Orthorhombic V2Pd from first principles

This crystal was derived from V2Pd (Fmmm; itself a constructed crystal) by rearranging the V and Pd atoms into a pattern of space group Cmmm.

r2SCAN: meta-GGA DFT (VASP), gave the structure
PBEsol: plane-wave DFT (VASP), relaxed for itself
RPA@r2SCAN: random-phase approximation (VASP), at the r2SCAN geometry
PET-OMAD-S: machine-learned potential, relaxed for itself

Computing times, on virtual CPUs of a shared Intel Xeon server
Method | k-points | One run
r2SCAN (VASP) | 12×10×10 | not given
r2SCAN (GPAW) | 12×10×10 | 7.6 min on 8 CPUs
PBEsol (VASP) | 12×10×10 | not given
r2SCAN+rVV10 (VASP) | 12×10×10 | not given
RPA@r2SCAN (VASP) | n/a | not given
PET-OMAD-S | n/a | under 1 s on 1 CPU
One run is the wall time to compute the 6-atom cell from scratch, at fixed geometry with those k-points, plus any analysis of its bands, orbitals and charges, which differs between methods. The RPA's time for a cell covers about twenty starts of its program, on the primitive cell and several k-meshes, which count as one run.

The RPA's numerical error is about 5 meV per atom in a crystal with a clear gap and 15 in one without, or at times three times that, so it doesn't resolve smaller differences. The density of states is a broadened average over interpolated bands, and can be 20% or more from the value at the Fermi level itself.

The crystal is orthorhombic, Cmmm (No. 65), with a = 4.319 Å, b = 12.959 Å, c = 2.961 Å. Its sites are V 2c (0, 1/2, 1/2), 2a (0, 0, 0), 4i (0, 0.3540, 0); Pd 4j (0, 0.1786, 1/2).

Formation energy (eV/atom): r2SCAN gives −0.062, PBEsol gives −0.077, RPA@r2SCAN gives −0.105, PET-OMAD-S gives −0.083
Volume per atom (Å³): r2SCAN gives 13.81, PBEsol gives 13.49, PET-OMAD-S gives 13.49
Bulk modulus (GPa): PET-OMAD-S gives 196
Density of states within 0.4 eV of E_F (states/eV per atom): r2SCAN gives 1.18, PBEsol gives 1.19

It has no band gap in r2SCAN, and the states at the Fermi level are mainly V d.

At 0 K, PET-OMAD-S finds it unstable, with imaginary vibration in a supercell of 24 atoms (down to 53i cm⁻¹). In r2SCAN another ordering, of space group Fmmm, lies 101 meV/atom lower. In RPA@r2SCAN (VASP), at the r2SCAN geometry, another ordering, of space group Fmmm, lies 81 meV/atom lower.